Relaxed surfaces of Sc6B8FMg2 (P3m1)

Miller indices refer to the conventional cell with roughly a = 3.2 Å, c = 25.6 Å. A slab's termination, or an adsorbate's site, needn't be the most stable one. Unless it was free, the lattice is the bulk crystal's, which may come from another functional.

A (0001) slab (8 B, 1 F, 2 Mg and 6 Sc atoms, net moment 0.2 μB), relaxed in r2SCAN with the first 11 atoms held:
17
Lattice="3.1564 0 0 -1.5782 2.7335 0 0 0 38.3047" pbc="T T F"
Mg 0 1.822 12.792
Sc 0 0 15.536
B 1.578 0.911 17.221
B 0 1.822 17.218
Sc 0 0 19.01
B 1.578 0.911 20.759
B 0 1.822 20.758
Sc 0 0 22.522
B 1.578 0.911 24.283
B 0 1.822 24.287
Sc 0 0 26.031
Sc 0 1.822 7.491
Mg 0 0 10.15
B 0 1.822 27.778
B 1.578 0.911 27.858
Sc 0 0 29.51
F 0 1.822 30.71

A (10-15) slab (40 B, 5 F, 10 Mg and 30 Sc atoms, net moment 0.6 μB), relaxed in r2SCAN with the first 30 atoms held:
85
Lattice="3.1564 0 0 1.5782 28.9761 0 0 0 27.6144" pbc="T T F"
B 3.156 24.866 12.12
Sc 1.578 26.877 12.162
B 3.156 28.848 12.183
B 1.578 7.795 12.288
Sc 3.156 9.694 12.271
Sc 3.156 13.675 12.333
Mg 1.578 19.674 12.443
Mg 1.578 16.468 12.794
Sc 3.156 22.523 12.934
B 1.578 24.439 12.925
B 3.156 3.413 13.044
Sc 1.578 5.38 13.063
B 3.156 7.425 13.124
F 1.578 10.493 13.732
Sc 3.156 0.997 13.818
B 1.578 2.98 13.846
B 3.156 27.988 13.79
B 1.578 23.577 14.53
Sc 3.156 25.587 14.572
B 1.578 27.559 14.594
B 3.156 6.505 14.698
Sc 1.578 8.404 14.681
Sc 1.578 12.385 14.744
Mg 3.156 18.385 14.853
Mg 3.156 15.178 15.204
Sc 1.578 21.234 15.344
B 3.156 23.15 15.335
B 1.578 2.123 15.454
Sc 3.156 4.091 15.473
B 1.578 6.135 15.534
Sc 3.156 12.324 7.523
F 1.578 13.97 7.633
B 1.578 10.648 7.814
Sc 1.578 8.059 8.222
B 3.156 6.156 8.445
B 3.156 10.123 8.439
Sc 3.156 3.614 8.953
B 1.578 5.659 9.024
B 1.578 1.725 9.194
Sc 1.578 14.788 9.577
Sc 3.156 28.197 9.683
B 3.156 1.234 9.769
B 3.156 9.147 9.914
B 1.578 26.326 9.911
Sc 1.578 11.159 10.075
Mg 3.156 21.028 10.114
Mg 3.156 17.648 10.28
Sc 1.578 23.943 10.462
B 3.156 25.827 10.501
B 1.578 4.696 10.635
Sc 3.156 6.721 10.701
B 1.578 8.746 10.726
B 3.156 0.286 11.389
B 3.156 4.29 11.429
Sc 1.578 2.316 11.454
F 3.156 11.695 11.635
B 3.156 1.717 16.248
F 3.156 9.133 16.195
B 1.578 26.705 16.202
Sc 3.156 28.667 16.177
B 3.156 22.302 16.93
Sc 1.578 24.281 16.933
B 3.156 26.306 16.996
B 1.578 5.137 17.133
Sc 3.156 7.018 17.204
Sc 3.156 11.056 17.164
Mg 1.578 17.098 17.287
Mg 1.578 13.958 17.637
B 3.156 4.639 17.725
Sc 3.156 19.936 17.708
B 1.578 21.88 17.726
B 3.156 0.783 17.858
Sc 1.578 2.787 17.953
B 1.578 0.293 18.437
F 1.578 8.008 18.49
B 3.156 25.382 18.597
Sc 1.578 27.402 18.682
B 1.578 24.898 19.179
B 1.578 21.02 19.29
Sc 3.156 23.039 19.435
Sc 1.578 9.765 19.565
Mg 3.156 15.995 19.795
B 3.156 20.554 19.946
Mg 3.156 12.6 19.951
Sc 1.578 18.966 20.496

A (01-14) slab (40 B, 5 F, 10 Mg and 30 Sc atoms, net moment 1.7 μB), relaxed in r2SCAN with the first 44 atoms held:
85
Lattice="3.1564 0 0 0 27.7915 0 0 0 29.8151" pbc="T T F"
B 1.578 15.269 11.815
Mg 0 26.697 11.88
Sc 0 17.097 12.024
B 0 7.663 12.097
Mg 1.578 23.891 12.09
Sc 1.578 9.643 12.241
F 1.578 18.738 12.313
B 0 11.624 12.384
Sc 0 2.145 12.476
B 1.578 4.049 12.652
B 1.578 11.979 13.223
Sc 0 13.944 13.373
B 0 4.411 13.488
B 1.578 15.924 13.517
Sc 1.578 6.415 13.622
B 0 8.38 13.772
Sc 0 21.786 13.982
B 0 16.345 14.328
Mg 1.578 27.772 14.393
Sc 1.578 18.173 14.537
B 1.578 8.739 14.61
Mg 0 24.966 14.603
Sc 0 10.718 14.754
F 0 19.813 14.826
B 1.578 12.699 14.897
Sc 1.578 3.22 14.989
B 0 5.125 15.165
B 0 13.055 15.736
Sc 1.578 15.019 15.886
B 1.578 5.486 16.001
B 0 16.999 16.03
Sc 0 7.49 16.135
B 1.578 9.456 16.285
Sc 1.578 22.861 16.495
B 1.578 17.42 16.841
Mg 0 1.056 16.906
Sc 0 19.248 17.05
B 0 9.814 17.123
Mg 1.578 26.042 17.116
Sc 1.578 11.793 17.267
F 1.578 20.888 17.339
B 0 13.775 17.41
Sc 0 4.295 17.502
B 1.578 6.2 17.678
Sc 0 0.37 7.17
B 1.578 1.905 7.819
B 0 2.31 8.519
Sc 1.578 4.329 8.553
B 0 6.145 8.973
Mg 1.578 25.75 9.146
B 1.578 6.575 9.596
Mg 0 22.911 9.615
Sc 0 8.59 9.675
Sc 1.578 1.079 9.997
B 1.578 10.461 10.061
B 0 3.006 10.158
B 0 10.889 10.682
Sc 1.578 12.911 10.805
B 1.578 3.359 10.985
Sc 0 5.325 11.156
B 0 14.815 11.194
B 1.578 7.345 11.266
Sc 1.578 20.712 11.422
B 1.578 14.095 18.244
B 0 6.651 18.302
Sc 0 16.107 18.353
B 1.578 18.057 18.536
Sc 1.578 8.527 18.705
B 0 10.556 18.83
Sc 0 23.9 19.175
B 0 18.467 19.338
Mg 1.578 1.939 19.396
B 1.578 10.98 19.447
Sc 1.578 20.319 19.51
Sc 0 12.858 19.834
Mg 0 26.961 19.793
B 1.578 14.871 19.915
F 0 21.925 19.994
B 0 15.305 20.539
Sc 1.578 17.13 20.961
B 0 19.125 21.014
B 1.578 19.592 21.69
Sc 1.578 24.748 21.789
Sc 0 21.202 22.163
F 1.578 22.814 22.59

A (01-11) slab (32 B, 4 F, 8 Mg and 24 Sc atoms, net moment 0.8 μB), relaxed in r2SCAN with the first 29 atoms held:
68
Lattice="3.1564 0 0 -1.5782 25.696 0 0 0 27.7912" pbc="T T F"
B 1.578 2.154 11.826
Sc 0 11.01 11.794
Sc 1.578 18.037 11.959
Sc 0 7.521 12.168
F 1.578 15.904 12.187
Sc 0 4.03 12.541
B 1.578 12.861 12.513
Sc 0 0.575 12.911
B 1.578 9.373 12.886
B 1.578 5.865 13.261
B 0 13.025 13.412
Mg 1.578 20.896 13.486
B 1.578 2.344 13.638
B 0 9.467 13.792
Sc 1.578 14.711 14.148
Mg 0 23.64 14.109
B 0 5.962 14.167
B 0 2.444 14.544
Sc 1.578 11.301 14.512
Sc 0 18.328 14.677
Sc 1.578 7.812 14.886
F 0 16.195 14.905
B 0 13.151 15.231
Sc 1.578 4.321 15.259
Sc 1.578 0.866 15.629
B 0 9.664 15.604
B 0 6.156 15.979
B 1.578 13.316 16.13
Mg 0 21.187 16.204
B 1.578 8.856 7.858
B 0 8.905 8.293
B 1.578 1.837 8.599
B 0 1.886 9.058
Sc 1.578 10.928 9.067
Sc 1.578 7.147 9.503
Sc 1.578 3.819 9.866
B 0 12.511 9.98
Sc 1.578 0.217 10.241
B 0 9.089 10.166
B 0 5.595 10.621
B 1.578 12.702 10.711
Mg 0 20.579 10.799
B 0 2.063 10.932
B 1.578 9.18 11.047
Mg 1.578 23.317 11.401
B 1.578 5.687 11.484
Sc 0 14.388 11.453
B 0 2.626 16.333
B 1.578 9.783 16.458
Sc 0 15.056 16.823
Mg 1.578 23.944 16.839
B 1.578 6.253 16.872
B 1.578 2.69 17.212
Sc 0 11.612 17.259
Sc 1.578 18.592 17.541
Sc 0 8.193 17.555
F 1.578 16.455 17.744
Sc 0 4.532 17.925
B 1.578 13.473 17.921
Sc 0 1.241 18.342
B 0 13.728 18.694
B 1.578 6.455 18.758
Mg 1.578 21.391 19.03
B 0 6.503 19.207
Mg 0 24.239 19.506
Sc 1.578 15.142 19.61
Sc 0 18.645 20.278
F 0 16.56 20.487

A (01-14) slab (40 B, 5 F, 10 Mg and 30 Sc atoms, net moment 1.7 μB), relaxed in r2SCAN with the first 30 atoms held:
85
Lattice="3.1564 0 0 0 27.7915 0 0 0 27.3942" pbc="T T F"
Sc 0 19.635 11.561
B 0 14.194 11.907
Mg 1.578 25.621 11.972
Sc 1.578 16.022 12.116
B 1.578 6.588 12.189
Mg 0 22.815 12.182
Sc 0 8.567 12.333
F 0 17.662 12.405
B 1.578 10.548 12.476
Sc 1.578 1.069 12.568
B 0 2.974 12.744
B 0 10.904 13.315
Sc 1.578 12.869 13.465
B 1.578 3.335 13.581
B 0 14.848 13.609
Sc 0 5.339 13.714
B 1.578 7.305 13.864
Sc 1.578 20.71 14.074
B 1.578 15.269 14.42
Mg 0 26.697 14.485
Sc 0 17.097 14.629
B 0 7.663 14.702
Mg 1.578 23.891 14.695
Sc 1.578 9.643 14.846
F 1.578 18.738 14.918
B 0 11.624 14.989
Sc 0 2.145 15.081
B 1.578 4.049 15.257
B 1.578 11.979 15.828
Sc 0 13.944 15.978
Sc 1.578 27.02 7.291
B 1.578 8.673 7.778
B 0 0.769 7.927
B 0 8.835 8.185
Sc 1.578 10.972 8.375
F 1.578 16.147 8.362
B 1.578 1.181 8.625
Sc 0 3.195 8.653
B 0 12.678 8.823
B 1.578 4.984 9.086
Sc 1.578 18.098 9.051
Mg 0 24.58 9.273
B 1.578 13.083 9.476
Sc 0 14.973 9.46
Mg 1.578 21.635 9.643
B 0 5.419 9.711
Sc 1.578 7.381 9.79
B 0 9.499 9.953
Sc 0 27.753 10.112
B 1.578 1.895 10.257
B 1.578 9.825 10.767
Sc 0 11.797 11.005
B 0 2.253 11.082
B 1.578 13.86 11.088
Sc 1.578 4.216 11.271
B 0 6.241 11.372
B 0 4.389 16.086
B 1.578 15.904 16.127
Sc 1.578 6.438 16.172
B 0 8.378 16.373
Sc 0 21.794 16.746
B 0 16.327 16.927
Mg 1.578 27.771 16.981
Sc 1.578 18.192 17.082
B 1.578 8.72 17.195
Sc 0 10.732 17.288
Mg 0 24.902 17.313
B 1.578 12.712 17.503
F 0 19.821 17.553
Sc 1.578 3.335 17.686
B 0 5.224 17.762
B 0 13.053 18.29
B 1.578 5.674 18.378
Sc 1.578 15.033 18.525
B 0 17.019 18.601
Sc 0 7.495 18.792
B 1.578 9.51 18.851
B 1.578 17.497 19.268
Sc 1.578 22.715 19.333
Mg 0 0.888 19.463
B 0 9.96 19.501
Sc 0 19.129 19.715
Sc 1.578 11.727 19.826
Mg 1.578 25.921 19.835
F 1.578 20.763 20.136

A (10-11) slab (32 B, 4 F, 8 Mg and 24 Sc atoms, net moment 0.8 μB), relaxed in r2SCAN with the first 39 atoms held:
68
Lattice="3.1564 0 0 1.5782 25.696 0 0 0 29.9851" pbc="T T F"
Sc 3.156 6.358 11.792
B 1.578 0.987 12.134
Sc 3.156 9.847 12.165
B 1.578 4.508 12.511
Sc 3.156 13.257 12.53
B 1.578 8.016 12.886
B 3.156 0.893 13.04
Mg 3.156 19.442 13.192
B 1.578 11.504 13.259
B 3.156 4.411 13.417
F 1.578 14.547 13.585
B 3.156 7.916 13.792
Sc 1.578 16.68 13.813
Sc 3.156 24.817 13.767
Sc 1.578 2.576 14.137
B 3.156 11.474 14.172
Mg 1.578 21.992 14.381
Sc 1.578 6.067 14.51
B 3.156 0.696 14.852
Sc 1.578 9.556 14.883
B 3.156 4.217 15.229
Sc 1.578 12.967 15.248
B 3.156 7.725 15.604
B 1.578 0.603 15.758
Mg 1.578 19.151 15.91
B 3.156 11.213 15.977
B 1.578 4.12 16.135
F 3.156 14.256 16.303
B 1.578 7.625 16.51
Sc 3.156 16.389 16.531
Sc 1.578 24.526 16.485
Sc 3.156 2.285 16.855
B 1.578 11.183 16.89
Mg 3.156 21.701 17.099
Sc 3.156 5.776 17.228
B 1.578 0.406 17.57
Sc 3.156 9.265 17.601
B 1.578 3.926 17.947
Sc 3.156 12.676 17.966
B 1.578 8.537 7.877
B 3.156 8.498 8.293
Sc 1.578 6.44 9.056
Sc 1.578 10.331 9.482
B 3.156 4.881 9.974
B 3.156 8.298 10.163
B 1.578 4.674 10.709
B 3.156 11.701 10.711
B 1.578 8.208 11.033
Sc 3.156 2.736 11.343
B 1.578 11.736 11.466
B 3.156 0.323 18.461
B 3.156 3.695 18.689
B 1.578 10.92 18.679
Mg 3.156 18.807 18.698
F 1.578 13.869 19.142
Sc 3.156 24.189 19.173
Sc 1.578 16.009 19.41
B 3.156 10.99 19.498
Sc 1.578 2.043 19.614
Mg 1.578 21.363 19.825
B 3.156 0.112 20.233
Sc 1.578 12.181 20.694
B 3.156 25.619 21.011
Mg 1.578 18.484 21.477
F 3.156 13.389 21.842
Sc 3.156 15.474 22.084
Sc 1.578 24.341 22.11
Mg 3.156 21.366 22.475

A (01-13) slab (32 B, 4 F, 8 Mg and 24 Sc atoms, net moment 1.2 μB), relaxed in r2SCAN with the first 25 atoms held:
68
Lattice="3.1564 0 0 -1.5782 26.834 0 0 0 25.1427" pbc="T T F"
Sc 1.578 0.829 10.781
B 1.578 6.359 10.92
B 0 2.709 11.135
Sc 0 8.316 11.249
B 0 13.958 11.352
Sc 0 19.407 11.517
B 1.578 10.275 11.577
Sc 1.578 15.758 11.731
B 1.578 2.99 12.001
F 0 17.364 12.173
Sc 0 4.973 12.322
B 0 10.55 12.446
Mg 0 22.516 12.433
Mg 1.578 25.329 12.487
B 1.578 6.916 12.655
Sc 1.578 12.492 12.779
B 0 14.45 13.108
Sc 0 1.664 13.384
B 0 7.194 13.523
B 1.578 3.544 13.738
Sc 1.578 9.151 13.852
B 1.578 14.793 13.955
Sc 1.578 20.242 14.12
B 0 11.11 14.18
Sc 0 16.593 14.334
Sc 1.578 10.918 7.639
B 1.578 5.482 7.788
Sc 0 0.295 7.927
F 1.578 16.197 7.999
B 0 12.64 8.115
B 0 5.614 8.227
B 1.578 1.773 8.694
Sc 1.578 7.651 8.66
B 1.578 13.022 8.8
Sc 1.578 18.071 8.884
Sc 0 14.909 8.968
B 0 9.512 9.052
B 0 2.123 9.427
Sc 1.578 4.072 9.692
Mg 0 24.553 9.675
Mg 1.578 21.617 9.795
B 1.578 9.758 9.866
B 0 6.124 10.049
Sc 0 11.673 10.258
B 1.578 13.692 10.497
B 0 3.788 14.593
Sc 1.578 5.805 14.844
F 1.578 18.203 14.835
B 1.578 11.359 15.05
Mg 1.578 23.302 15.097
Mg 0 26.166 15.089
B 0 7.716 15.234
Sc 0 13.417 15.427
B 1.578 15.356 15.704
B 1.578 7.965 16.05
Sc 1.578 2.576 16.088
B 0 4.453 16.313
Sc 0 9.823 16.439
B 0 15.776 16.425
Sc 0 20.956 16.806
B 1.578 11.864 16.873
B 1.578 4.848 16.982
Sc 1.578 17.372 16.976
B 0 11.987 17.311
Sc 0 6.567 17.468
F 0 18.963 17.496
Mg 0 0.014 17.666
Mg 0 24.06 17.706

A (10-14) slab (40 B, 5 F, 10 Mg and 30 Sc atoms, net moment 1.9 μB), relaxed in r2SCAN with the first 30 atoms held:
85
Lattice="3.1564 0 0 0 27.7915 0 0 0 27.3865" pbc="T T F"
Sc 1.578 6.416 11.409
B 0 4.454 11.561
F 1.578 11.568 11.632
Mg 0 19.527 12.065
B 0 24.316 12.132
Sc 1.578 22.408 12.306
B 1.578 4.093 12.397
Sc 0 2.115 12.542
Sc 1.578 13.541 12.476
B 1.578 0.135 12.686
Mg 0 16.363 12.693
Sc 1.578 9.569 12.759
B 0 7.679 12.941
B 0 27.568 13.524
Sc 1.578 25.603 13.674
B 1.578 7.383 13.805
B 0 23.596 13.806
Sc 0 5.341 13.922
B 1.578 3.379 14.074
F 0 10.493 14.145
Mg 1.578 18.452 14.578
B 1.578 23.24 14.645
Sc 0 21.333 14.82
B 0 3.017 14.91
Sc 0 12.465 14.989
Sc 1.578 1.039 15.055
Mg 1.578 15.287 15.206
B 0 26.851 15.199
Sc 0 8.494 15.272
B 1.578 6.603 15.454
Sc 1.578 15.774 7.331
Sc 0 4.202 7.561
Sc 1.578 11.628 7.689
Mg 0 18.518 7.704
B 1.578 2.437 7.886
B 0 9.937 8.09
B 0 1.986 8.536
Sc 1.578 27.765 8.595
B 1.578 9.528 8.799
Sc 0 7.496 8.853
B 0 25.947 9.006
B 1.578 5.516 9.095
F 0 12.551 9.284
Mg 1.578 20.67 9.544
B 1.578 25.498 9.63
Sc 0 23.625 9.726
Sc 0 14.592 9.781
B 0 5.185 9.885
Sc 1.578 3.202 10.1
B 0 1.196 10.193
Mg 1.578 17.389 10.151
Sc 0 10.62 10.301
B 1.578 8.723 10.418
B 1.578 0.851 11.015
Sc 0 26.705 11.216
B 0 8.427 11.288
B 1.578 24.663 11.308
B 1.578 26.506 16.017
Sc 0 24.478 16.117
B 0 6.319 16.295
B 1.578 22.512 16.303
Sc 1.578 4.256 16.381
B 0 2.291 16.622
F 1.578 9.411 16.653
Mg 0 17.366 17.082
B 0 22.159 17.132
Sc 1.578 20.221 17.285
B 1.578 1.961 17.436
Sc 1.578 11.362 17.479
Sc 0 27.639 17.592
B 1.578 25.679 17.678
Mg 0 14.254 17.785
B 0 5.528 17.919
Sc 1.578 7.431 17.911
B 0 25.244 18.303
B 1.578 5.116 18.57
F 0 8.561 18.716
Sc 1.578 23.451 18.737
B 0 21.44 18.761
Sc 0 3.427 19.024
B 1.578 1.292 19.203
B 1.578 21.039 19.458
B 0 1.125 19.611
Mg 1.578 16.628 19.634
Sc 0 19.521 20.171

A (01-12) slab (32 B, 4 F, 8 Mg and 24 Sc atoms, net moment 0.8 μB), relaxed in r2SCAN with the first 31 atoms held:
68
Lattice="3.1564 0 0 0 26.1286 0 0 0 28.0845" pbc="T T F"
Sc 1.578 15.326 12.016
B 1.578 6.435 12.055
B 0 10.073 12.209
Sc 0 18.978 12.167
Sc 0 1.137 12.257
F 0 16.88 12.616
Sc 1.578 11.972 12.734
B 1.578 2.973 12.796
B 0 6.626 12.946
B 0 13.887 13.256
Mg 0 21.98 13.388
Sc 1.578 8.54 13.468
B 0 3.166 13.686
Mg 1.578 24.774 13.722
B 0 10.457 13.99
B 1.578 14.144 14.133
Sc 1.578 5.107 14.203
B 0 7.007 14.728
Sc 0 15.898 14.689
Sc 1.578 19.55 14.84
Sc 1.578 1.709 14.93
B 1.578 10.644 14.882
F 1.578 17.452 15.289
Sc 0 12.544 15.407
B 0 3.545 15.469
B 1.578 7.198 15.619
B 1.578 14.459 15.929
Sc 0 9.112 16.141
Mg 1.578 22.552 16.061
B 1.578 3.738 16.359
Mg 0 25.345 16.395
B 1.578 1.95 7.835
B 0 2.035 8.28
Sc 1.578 4.099 8.843
B 0 9.516 9.03
B 1.578 9.609 9.464
Sc 1.578 0.497 9.637
B 0 5.708 9.613
Sc 0 11.664 10.034
B 0 2.38 10.133
B 1.578 5.997 10.308
Sc 0 7.895 10.766
B 1.578 13.305 10.784
Mg 1.578 21.389 10.752
B 1.578 2.585 11.006
Mg 0 24.173 11.062
B 1.578 9.922 11.32
B 0 13.564 11.493
Sc 0 4.473 11.58
B 1.578 11.036 16.676
B 0 14.699 16.792
Sc 0 5.723 16.893
Sc 1.578 16.506 17.31
B 1.578 7.622 17.419
B 0 11.218 17.514
Sc 0 2.402 17.611
Sc 0 20.105 17.661
B 0 7.936 18.145
Sc 1.578 13.124 18.113
F 0 17.995 18.077
B 0 15.046 18.563
Sc 1.578 9.636 18.78
Mg 0 23.045 18.849
Mg 1.578 25.945 19.007
B 1.578 15.381 19.309
Sc 0 16.885 20.069
Sc 1.578 20.435 20.379
F 1.578 18.383 20.801

A (01-13) slab (32 B, 4 F, 8 Mg and 24 Sc atoms, net moment 1.3 μB), relaxed in r2SCAN with the first 36 atoms held:
68
Lattice="3.1564 0 0 -1.5782 26.834 0 0 0 28.9515" pbc="T T F"
Sc 1.578 12.492 11.697
B 0 14.45 12.026
Sc 0 1.664 12.302
B 0 7.194 12.441
B 1.578 3.544 12.655
Sc 1.578 9.151 12.77
B 1.578 14.793 12.873
Sc 1.578 20.242 13.038
B 0 11.11 13.098
Sc 0 16.593 13.252
B 0 3.826 13.522
F 1.578 18.2 13.693
Sc 1.578 5.808 13.843
B 1.578 11.386 13.966
Mg 1.578 23.351 13.954
Mg 0 26.164 14.008
B 0 7.751 14.176
Sc 0 13.328 14.3
B 1.578 15.285 14.629
Sc 1.578 2.5 14.905
B 1.578 8.03 15.044
B 0 4.379 15.258
Sc 0 9.987 15.372
B 0 15.628 15.476
Sc 0 21.078 15.64
B 1.578 11.946 15.701
Sc 1.578 17.429 15.855
B 1.578 4.661 16.125
F 0 19.035 16.296
Sc 0 6.643 16.445
Mg 0 0.166 16.611
B 0 12.221 16.569
Mg 0 24.186 16.557
B 1.578 8.586 16.779
Sc 1.578 14.163 16.903
B 0 16.121 17.231
B 1.578 2.096 7.809
B 0 2.221 8.246
Sc 1.578 4.33 8.619
B 0 6.036 9.214
Sc 1.578 0.807 9.733
B 1.578 6.391 9.875
B 0 2.733 10.061
Sc 0 8.376 10.113
B 1.578 10.166 10.676
B 1.578 3.009 10.912
Sc 0 4.955 11.285
B 0 10.529 11.343
Mg 0 22.512 11.391
Mg 1.578 25.323 11.403
B 1.578 6.967 11.595
Sc 0 3.44 17.498
B 0 8.97 17.46
Sc 1.578 10.796 18.029
B 1.578 16.447 18.067
B 0 12.802 18.327
Sc 0 18.285 18.405
Sc 1.578 21.906 18.394
B 1.578 13.172 18.997
F 1.578 19.849 19.017
Mg 1.578 1.009 19.153
Mg 1.578 24.948 19.283
Sc 0 14.971 19.567
B 1.578 16.961 19.795
B 0 17.366 20.508
Sc 1.578 18.936 21.115
Sc 0 22.505 21.065
F 0 20.505 21.686
